Relaxed crystal structures

Ca2Bi2Se5 (P-3m1), relaxed in vdW-DF-cx:
{"group": "P-3m1", "cell": {"a": 4.154, "c": 16.411}, "sites": [["Ca", "2d", "1/3", "2/3", 0.1036], ["Bi", "2c", 0, 0, 0.3259], ["Se", "1a", 0, 0, 0], ["Se", "2d", "1/3", "2/3", 0.4208], ["Se", "2d", "1/3", "2/3", 0.7936]]}

Bi2Ge2Te5 (P-3m1), relaxed in vdW-DF-cx:
{"group": "P-3m1", "cell": {"a": 4.293, "c": 17.12}, "sites": [["Bi", "2c", 0, 0, 0.3171], ["Ge", "2d", "1/3", "2/3", 0.0981], ["Te", "1a", 0, 0, 0], ["Te", "2d", "1/3", "2/3", 0.4215], ["Te", "2d", "1/3", "2/3", 0.8058]]}

Sr2Bi2S5 (P-3m1), relaxed in vdW-DF-cx:
{"group": "P-3m1", "cell": {"a": 4.115, "c": 16.069}, "sites": [["Sr", "2d", "1/3", "2/3", 0.11], ["Bi", "2c", 0, 0, 0.3337], ["S", "1a", 0, 0, 0], ["S", "2d", "1/3", "2/3", 0.4198], ["S", "2d", "1/3", "2/3", 0.7817]]}

Ba2Bi2Te5 (P-3m1), relaxed in vdW-DF-cx:
{"group": "P-3m1", "cell": {"a": 4.614, "c": 18.238}, "sites": [["Ba", "2d", "1/3", "2/3", 0.1172], ["Bi", "2c", 0, 0, 0.3422], ["Te", "1a", 0, 0, 0], ["Te", "2d", "1/3", "2/3", 0.4302], ["Te", "2d", "1/3", "2/3", 0.7648]]}
